Relaxed structures from a DFT study of the reaction NMe2* → MeN=CH2* + H* (ligand's decomposition on a metal; following HNMe2 → NMe2* + H) on bare Ir(111)

They can include metastable forms and reference structures, such as a clean host or a free molecule. Learned potentials proposed many of the starting structures, and made any amorphous part.

A slab (C2H6Ir64N), relaxed in r2SCAN+rVV10 with the first 32 atoms held:
73
Lattice="10.8437 0 0 -5.4218 9.3909 0 0 0 22.5" pbc="T T F"
Ir 0 1.565 6
Ir 2.711 1.565 6
Ir 5.422 1.565 6
Ir 8.133 1.565 6
Ir -1.355 3.913 6
Ir 1.355 3.913 6
Ir 4.066 3.913 6
Ir 6.777 3.913 6
Ir -2.711 6.261 6
Ir 0 6.261 6
Ir 2.711 6.261 6
Ir 5.422 6.261 6
Ir -4.066 8.608 6
Ir -1.355 8.608 6
Ir 1.355 8.608 6
Ir 4.066 8.608 6
Ir 1.355 0.783 8.213
Ir 4.066 0.783 8.213
Ir 6.777 0.783 8.213
Ir 9.488 0.783 8.213
Ir 0 3.13 8.213
Ir 2.711 3.13 8.213
Ir 5.422 3.13 8.213
Ir 8.133 3.13 8.213
Ir -1.356 5.478 8.213
Ir 1.355 5.478 8.213
Ir 4.066 5.478 8.213
Ir 6.777 5.478 8.213
Ir -2.711 7.826 8.213
Ir 0 7.826 8.213
Ir 2.711 7.826 8.213
Ir 5.422 7.826 8.213
Ir 0 0.005 10.39
Ir 2.705 0.002 10.386
Ir 5.419 0.001 10.389
Ir 8.129 0.002 10.389
Ir 6.774 2.349 10.389
Ir -1.353 2.352 10.392
Ir 1.356 2.364 10.414
Ir 4.06 2.352 10.389
Ir -2.706 4.697 10.387
Ir 0.03 4.678 10.433
Ir 2.698 4.687 10.414
Ir 5.417 4.7 10.386
Ir -4.066 7.043 10.385
Ir -1.354 7.037 10.387
Ir 1.353 7.039 10.392
Ir 4.063 7.042 10.39
Ir -0.015 1.545 12.56
Ir 2.735 1.547 12.562
Ir 5.428 1.562 12.567
Ir 8.128 1.563 12.569
Ir -1.381 3.908 12.562
Ir 4.094 3.901 12.562
Ir 6.777 3.917 12.567
Ir -2.713 6.262 12.566
Ir -0.008 6.284 12.562
Ir 2.721 6.284 12.56
Ir 5.426 6.262 12.566
Ir -4.066 8.605 12.567
Ir -1.359 8.606 12.567
Ir 1.355 8.613 12.569
Ir 4.069 8.607 12.567
Ir 1.35 3.915 12.769
N 1.383 3.894 14.699
H 0.13 2.229 14.971
H 2.222 5.799 14.98
C 0.947 2.757 15.478
C 2.167 4.825 15.479
H 1.773 2.041 15.61
H 3.196 4.454 15.6
H 0.606 3.084 16.465
H 1.721 4.954 16.471

A slab (C2H6Ir64N), relaxed in r2SCAN+rVV10 with the first 32 atoms held:
73
Lattice="10.8437 0 0 -5.4218 9.3909 0 0 0 22.5" pbc="T T F"
Ir 0 1.565 6
Ir 2.711 1.565 6
Ir 5.422 1.565 6
Ir 8.133 1.565 6
Ir -1.355 3.913 6
Ir 1.355 3.913 6
Ir 4.066 3.913 6
Ir 6.777 3.913 6
Ir -2.711 6.261 6
Ir 0 6.261 6
Ir 2.711 6.261 6
Ir 5.422 6.261 6
Ir -4.066 8.608 6
Ir -1.355 8.608 6
Ir 1.355 8.608 6
Ir 4.066 8.608 6
Ir 1.355 0.783 8.213
Ir 4.066 0.783 8.213
Ir 6.777 0.783 8.213
Ir 9.488 0.783 8.213
Ir 0 3.13 8.213
Ir 2.711 3.13 8.213
Ir 5.422 3.13 8.213
Ir 8.133 3.13 8.213
Ir -1.356 5.478 8.213
Ir 1.355 5.478 8.213
Ir 4.066 5.478 8.213
Ir 6.777 5.478 8.213
Ir -2.711 7.826 8.213
Ir 0 7.826 8.213
Ir 2.711 7.826 8.213
Ir 5.422 7.826 8.213
Ir 0.001 0.003 10.388
Ir 2.706 0.007 10.39
Ir 5.42 0.002 10.389
Ir 8.132 0.001 10.389
Ir 6.775 2.35 10.388
Ir -1.354 2.352 10.39
Ir 1.349 2.361 10.41
Ir 4.06 2.352 10.392
Ir -2.71 4.699 10.388
Ir 0.009 4.686 10.412
Ir 2.675 4.677 10.44
Ir 5.412 4.698 10.385
Ir -1.354 7.04 10.391
Ir 1.353 7.04 10.391
Ir 4.061 7.037 10.385
Ir 6.773 7.043 10.385
Ir 2.724 1.544 12.56
Ir -0.018 1.552 12.56
Ir 5.428 1.563 12.568
Ir 8.128 1.562 12.567
Ir -1.374 3.905 12.562
Ir 4.098 3.909 12.564
Ir 6.782 3.916 12.567
Ir -2.715 6.263 12.567
Ir -0.013 6.282 12.559
Ir 2.724 6.291 12.562
Ir 5.427 6.263 12.565
Ir -4.066 8.603 12.567
Ir -1.357 8.608 12.567
Ir 1.356 8.613 12.569
Ir 4.071 8.611 12.568
Ir 1.384 3.929 12.78
N 1.378 3.927 14.709
H 2.186 2.006 14.976
H 0.164 5.617 14.99
C 2.125 2.969 15.494
C 0.983 5.083 15.483
H 1.824 5.786 15.588
H 3.153 3.325 15.665
H 1.641 2.823 16.466
H 0.661 4.773 16.483

A slab (C2H6Ir64N), relaxed in r2SCAN+rVV10 with the first 32 atoms held:
73
Lattice="10.8437 0 0 -5.4218 9.3909 0 0 0 22.5" pbc="T T F"
Ir 0 1.565 6
Ir 2.711 1.565 6
Ir 5.422 1.565 6
Ir 8.133 1.565 6
Ir -1.355 3.913 6
Ir 1.355 3.913 6
Ir 4.066 3.913 6
Ir 6.777 3.913 6
Ir -2.711 6.261 6
Ir 0 6.261 6
Ir 2.711 6.261 6
Ir 5.422 6.261 6
Ir -4.066 8.608 6
Ir -1.355 8.608 6
Ir 1.355 8.608 6
Ir 4.066 8.608 6
Ir 1.355 0.783 8.213
Ir 4.066 0.783 8.213
Ir 6.777 0.783 8.213
Ir 9.488 0.783 8.213
Ir 0 3.13 8.213
Ir 2.711 3.13 8.213
Ir 5.422 3.13 8.213
Ir 8.133 3.13 8.213
Ir -1.356 5.478 8.213
Ir 1.355 5.478 8.213
Ir 4.066 5.478 8.213
Ir 6.777 5.478 8.213
Ir -2.711 7.826 8.213
Ir 0 7.826 8.213
Ir 2.711 7.826 8.213
Ir 5.422 7.826 8.213
Ir -0.001 0.006 10.391
Ir 2.704 0.003 10.388
Ir 5.418 0.001 10.388
Ir 8.13 0.002 10.39
Ir -1.353 2.352 10.392
Ir 1.358 2.363 10.411
Ir 4.06 2.351 10.391
Ir 6.774 2.351 10.388
Ir -2.706 4.698 10.385
Ir 0.033 4.677 10.44
Ir 2.699 4.686 10.409
Ir 5.416 4.7 10.388
Ir -4.067 7.044 10.385
Ir -1.354 7.037 10.385
Ir 1.352 7.039 10.393
Ir 4.06 7.04 10.39
Ir -0.012 1.542 12.56
Ir 2.727 1.554 12.564
Ir 5.427 1.562 12.566
Ir 8.128 1.563 12.568
Ir -1.39 3.911 12.56
Ir 4.085 3.904 12.563
Ir 6.772 3.916 12.567
Ir -2.717 6.264 12.565
Ir -0.014 6.29 12.564
Ir 2.723 6.283 12.558
Ir 5.425 6.262 12.566
Ir -4.066 8.604 12.567
Ir -1.361 8.611 12.567
Ir 1.354 8.613 12.569
Ir 4.067 8.607 12.568
Ir 1.326 3.927 12.776
N 1.329 3.914 14.706
H 0.437 2.032 14.983
H 2.602 5.564 14.979
C 0.493 3.014 15.467
H -0.535 3.405 15.538
C 1.807 5.024 15.501
H 0.99 5.735 15.702
H 0.892 2.892 16.48
H 2.191 4.658 16.459

A slab (C2H6Ir64N), relaxed in r2SCAN+rVV10 with the first 32 atoms held:
73
Lattice="10.8437 0 0 -5.4218 9.3909 0 0 0 22.5" pbc="T T F"
Ir 0 1.565 6
Ir 2.711 1.565 6
Ir 5.422 1.565 6
Ir 8.133 1.565 6
Ir -1.356 3.913 6
Ir 1.356 3.913 6
Ir 4.066 3.913 6
Ir 6.777 3.913 6
Ir -2.711 6.261 6
Ir 0 6.261 6
Ir 2.711 6.261 6
Ir 5.422 6.261 6
Ir -4.066 8.608 6
Ir -1.356 8.608 6
Ir 1.356 8.608 6
Ir 4.066 8.608 6
Ir 1.356 0.783 8.214
Ir 4.066 0.783 8.214
Ir 6.777 0.783 8.214
Ir 9.488 0.783 8.214
Ir 0 3.13 8.214
Ir 2.711 3.13 8.214
Ir 5.422 3.13 8.214
Ir 8.133 3.13 8.214
Ir -1.356 5.478 8.214
Ir 1.356 5.478 8.214
Ir 4.066 5.478 8.214
Ir 6.777 5.478 8.214
Ir -2.711 7.826 8.214
Ir 0 7.826 8.214
Ir 2.711 7.826 8.214
Ir 5.422 7.826 8.214
Ir 0.008 0.008 10.384
Ir 2.715 0.004 10.4
Ir -1.356 2.348 10.388
Ir 6.772 2.348 10.389
Ir 1.354 2.376 10.429
Ir 4.061 2.351 10.393
Ir -2.714 4.7 10.387
Ir 0.003 4.698 10.39
Ir 2.702 4.693 10.394
Ir 5.417 4.698 10.387
Ir -1.333 7.032 10.429
Ir 1.346 7.04 10.393
Ir 4.06 7.043 10.386
Ir -4.058 7.051 10.384
Ir -0.003 9.389 10.394
Ir 2.708 9.39 10.389
Ir -1.415 3.879 12.535
Ir 2.771 6.294 12.532
Ir 8.124 1.546 12.566
Ir 0 1.553 12.567
Ir 2.713 1.574 12.576
Ir 5.421 1.564 12.571
Ir 4.077 3.905 12.568
Ir 6.758 3.915 12.565
Ir -2.72 6.267 12.566
Ir 5.438 6.266 12.563
Ir -4.065 8.607 12.568
Ir -1.347 8.605 12.576
Ir 1.354 8.621 12.567
Ir 4.08 8.619 12.564
Ir 1.329 3.929 12.692
Ir -0.001 6.226 12.689
N 0.688 5.092 14.349
H -1.148 4.034 14.689
H 2.532 6.149 14.652
C -0.322 4.509 15.246
C 1.709 5.685 15.224
H 1.26 6.469 15.842
H 0.14 3.737 15.869
H 2.152 4.908 15.855
H -0.757 5.294 15.872

A slab (C2H6Ir64N), relaxed in r2SCAN+rVV10 with the first 32 atoms held:
73
Lattice="10.8437 0 0 -5.4218 9.3909 0 0 0 22.5" pbc="T T F"
Ir 0 1.565 6
Ir 2.711 1.565 6
Ir 5.422 1.565 6
Ir 8.133 1.565 6
Ir -1.356 3.913 6
Ir 1.356 3.913 6
Ir 4.066 3.913 6
Ir 6.777 3.913 6
Ir -2.711 6.261 6
Ir 0 6.261 6
Ir 2.711 6.261 6
Ir 5.422 6.261 6
Ir -4.066 8.608 6
Ir -1.356 8.608 6
Ir 1.356 8.608 6
Ir 4.066 8.608 6
Ir 1.356 0.783 8.214
Ir 4.066 0.783 8.214
Ir 6.777 0.783 8.214
Ir 9.488 0.783 8.214
Ir 0 3.13 8.214
Ir 2.711 3.13 8.214
Ir 5.422 3.13 8.214
Ir 8.133 3.13 8.214
Ir -1.356 5.478 8.214
Ir 1.356 5.478 8.214
Ir 4.066 5.478 8.214
Ir 6.777 5.478 8.214
Ir -2.711 7.826 8.214
Ir 0 7.826 8.214
Ir 2.711 7.826 8.214
Ir 5.422 7.826 8.214
Ir 0.002 0.004 10.389
Ir 2.716 0.001 10.395
Ir 6.769 2.346 10.386
Ir 9.486 2.348 10.387
Ir 1.353 2.374 10.419
Ir 4.06 2.353 10.393
Ir -2.714 4.7 10.385
Ir 0.002 4.702 10.39
Ir 2.706 4.707 10.402
Ir 5.414 4.699 10.386
Ir -4.065 7.047 10.388
Ir -1.332 7.034 10.429
Ir 1.36 7.038 10.408
Ir 4.064 7.047 10.386
Ir -0.002 9.383 10.398
Ir 2.703 9.385 10.388
Ir -1.415 3.878 12.549
Ir -0.007 1.55 12.565
Ir 2.705 1.573 12.568
Ir 5.415 1.578 12.57
Ir 8.125 1.555 12.563
Ir 4.086 3.896 12.565
Ir 6.765 3.912 12.564
Ir -2.741 6.252 12.567
Ir 2.758 6.269 12.642
Ir 5.424 6.261 12.559
Ir -4.072 8.606 12.567
Ir -1.386 8.621 12.595
Ir 4.069 8.611 12.561
Ir 1.378 8.65 12.59
Ir 1.321 3.905 12.661
Ir -0.023 6.187 12.702
H -0.019 7.83 13.606
N 0.904 5.147 14.278
C 2.13 5.875 14.585
H -0.757 4.166 15.125
H 2.832 5.239 15.134
H 1.913 6.791 15.144
C 0.145 4.69 15.444
H 0.769 4.012 16.034
H -0.133 5.556 16.053

A slab (C2H6Ir64N), relaxed in r2SCAN+rVV10 with the first 32 atoms held:
73
Lattice="10.8437 0 0 -5.4218 9.3909 0 0 0 22.5" pbc="T T F"
Ir 0 1.565 6
Ir 2.711 1.565 6
Ir 5.422 1.565 6
Ir 8.133 1.565 6
Ir -1.356 3.913 6
Ir 1.356 3.913 6
Ir 4.066 3.913 6
Ir 6.777 3.913 6
Ir -2.711 6.261 6
Ir 0 6.261 6
Ir 2.711 6.261 6
Ir 5.422 6.261 6
Ir -4.066 8.608 6
Ir -1.356 8.608 6
Ir 1.356 8.608 6
Ir 4.066 8.608 6
Ir 1.356 0.783 8.214
Ir 4.066 0.783 8.214
Ir 6.777 0.783 8.214
Ir 9.488 0.783 8.214
Ir 0 3.13 8.214
Ir 2.711 3.13 8.214
Ir 5.422 3.13 8.214
Ir 8.133 3.13 8.214
Ir -1.356 5.478 8.214
Ir 1.356 5.478 8.214
Ir 4.066 5.478 8.214
Ir 6.777 5.478 8.214
Ir -2.711 7.826 8.214
Ir 0 7.826 8.214
Ir 2.711 7.826 8.214
Ir 5.422 7.826 8.214
Ir 0.004 0.017 10.385
Ir 2.715 0.004 10.393
Ir 5.422 0.001 10.392
Ir 8.132 0.008 10.389
Ir -1.359 2.361 10.405
Ir 1.348 2.374 10.417
Ir 4.064 2.352 10.391
Ir 6.78 2.353 10.394
Ir -2.704 4.692 10.406
Ir -0.01 4.691 10.393
Ir 2.702 4.696 10.395
Ir 5.427 4.695 10.388
Ir -4.053 7.044 10.385
Ir -1.338 7.028 10.417
Ir 1.348 7.039 10.395
Ir 4.064 7.045 10.377
Ir 2.774 6.296 12.539
Ir 0.021 1.534 12.563
Ir 8.121 1.515 12.59
Ir 2.714 1.576 12.569
Ir 5.403 1.555 12.571
Ir 4.079 3.91 12.566
Ir 6.73 3.93 12.59
Ir -2.726 6.295 12.562
Ir 5.435 6.271 12.563
Ir -4.065 8.608 12.565
Ir -1.345 8.606 12.57
Ir 1.36 8.62 12.566
Ir 4.083 8.613 12.563
Ir -1.367 3.906 12.691
Ir 1.359 3.934 12.66
Ir 0.019 6.251 12.659
H 8.103 3.108 13.609
N 0.559 5.018 14.262
C -0.664 4.313 14.609
H 2.252 5.999 15.042
H -0.445 3.397 15.166
H -1.348 4.962 15.166
C 1.358 5.479 15.398
H 1.66 4.617 15.999
H 0.76 6.165 16.005

A slab (C2H6Ir64N), relaxed in r2SCAN+rVV10 with the first 32 atoms held:
73
Lattice="10.8437 0 0 -5.4218 9.3909 0 0 0 22.5" pbc="T T F"
Ir 0 1.565 6
Ir 2.711 1.565 6
Ir 5.422 1.565 6
Ir 8.133 1.565 6
Ir -1.356 3.913 6
Ir 1.356 3.913 6
Ir 4.066 3.913 6
Ir 6.777 3.913 6
Ir -2.711 6.261 6
Ir 0 6.261 6
Ir 2.711 6.261 6
Ir 5.422 6.261 6
Ir -4.066 8.608 6
Ir -1.356 8.608 6
Ir 1.356 8.608 6
Ir 4.066 8.608 6
Ir 1.356 0.783 8.214
Ir 4.066 0.783 8.214
Ir 6.777 0.783 8.214
Ir 9.488 0.783 8.214
Ir 0 3.13 8.214
Ir 2.711 3.13 8.214
Ir 5.422 3.13 8.214
Ir 8.133 3.13 8.214
Ir -1.356 5.478 8.214
Ir 1.356 5.478 8.214
Ir 4.066 5.478 8.214
Ir 6.777 5.478 8.214
Ir -2.711 7.826 8.214
Ir 0 7.826 8.214
Ir 2.711 7.826 8.214
Ir 5.422 7.826 8.214
Ir 0.004 0.014 10.385
Ir 2.715 0.001 10.396
Ir 8.13 0.004 10.392
Ir -1.355 2.359 10.395
Ir 1.351 2.372 10.414
Ir 4.064 2.353 10.39
Ir 6.778 2.351 10.389
Ir -2.701 4.7 10.401
Ir -0.007 4.695 10.39
Ir 2.702 4.695 10.396
Ir 5.424 4.697 10.391
Ir -4.054 7.045 10.383
Ir -1.34 7.033 10.418
Ir 1.342 7.039 10.401
Ir 4.063 7.044 10.379
Ir -0.002 9.388 10.392
Ir 2.764 6.293 12.543
Ir 0.005 1.541 12.557
Ir 2.715 1.575 12.567
Ir 5.42 1.567 12.569
Ir 8.124 1.551 12.564
Ir -1.402 3.872 12.644
Ir 4.08 3.911 12.568
Ir 6.76 3.913 12.568
Ir -2.753 6.261 12.587
Ir 5.43 6.268 12.563
Ir -4.081 8.616 12.563
Ir -1.349 8.64 12.601
Ir 1.374 8.628 12.568
Ir 4.077 8.612 12.564
Ir 1.355 3.922 12.658
Ir 0.04 6.231 12.707
H -1.353 7.072 13.616
N 0.517 4.922 14.275
C -0.725 4.218 14.584
H -0.52 3.293 15.131
H -1.408 4.863 15.147
H 2.201 5.869 15.107
C 1.297 5.353 15.436
H 1.575 4.475 16.027
H 0.692 6.031 16.045

A slab (C2H6Ir64N), relaxed in r2SCAN+rVV10 with the first 32 atoms held:
73
Lattice="10.8437 0 0 -5.4218 9.3909 0 0 0 22.5" pbc="T T F"
Ir 0 1.565 6
Ir 2.711 1.565 6
Ir 5.422 1.565 6
Ir 8.133 1.565 6
Ir -1.356 3.913 6
Ir 1.356 3.913 6
Ir 4.066 3.913 6
Ir 6.777 3.913 6
Ir -2.711 6.261 6
Ir 0 6.261 6
Ir 2.711 6.261 6
Ir 5.422 6.261 6
Ir -4.066 8.608 6
Ir -1.356 8.608 6
Ir 1.356 8.608 6
Ir 4.066 8.608 6
Ir 1.356 0.783 8.214
Ir 4.066 0.783 8.214
Ir 6.777 0.783 8.214
Ir 9.488 0.783 8.214
Ir 0 3.13 8.214
Ir 2.711 3.13 8.214
Ir 5.422 3.13 8.214
Ir 8.133 3.13 8.214
Ir -1.356 5.478 8.214
Ir 1.356 5.478 8.214
Ir 4.066 5.478 8.214
Ir 6.777 5.478 8.214
Ir -2.711 7.826 8.214
Ir 0 7.826 8.214
Ir 2.711 7.826 8.214
Ir 5.422 7.826 8.214
Ir 0.002 0.003 10.389
Ir 2.716 0.001 10.395
Ir 6.769 2.346 10.386
Ir 9.486 2.348 10.387
Ir 1.353 2.374 10.419
Ir 4.06 2.352 10.393
Ir -2.714 4.7 10.385
Ir 0.002 4.702 10.39
Ir 2.706 4.707 10.402
Ir 5.414 4.699 10.386
Ir -4.065 7.047 10.388
Ir -1.332 7.034 10.429
Ir 1.36 7.038 10.407
Ir 4.065 7.047 10.386
Ir -0.002 9.382 10.398
Ir 2.703 9.385 10.388
Ir -1.416 3.878 12.549
Ir -0.006 1.55 12.565
Ir 2.705 1.573 12.568
Ir 5.415 1.578 12.57
Ir 8.125 1.555 12.563
Ir 4.087 3.896 12.565
Ir 6.765 3.912 12.564
Ir -2.741 6.251 12.567
Ir 2.758 6.269 12.642
Ir 5.424 6.262 12.559
Ir -4.072 8.606 12.566
Ir -1.386 8.621 12.595
Ir 4.069 8.611 12.561
Ir 1.378 8.651 12.59
Ir 1.322 3.904 12.661
Ir -0.023 6.187 12.702
H -0.017 7.828 13.605
N 0.904 5.146 14.277
C 2.131 5.874 14.585
H -0.751 4.156 15.126
H 2.833 5.238 15.133
H 1.914 6.791 15.144
C 0.146 4.69 15.444
H 0.775 4.021 16.039
H -0.142 5.557 16.047
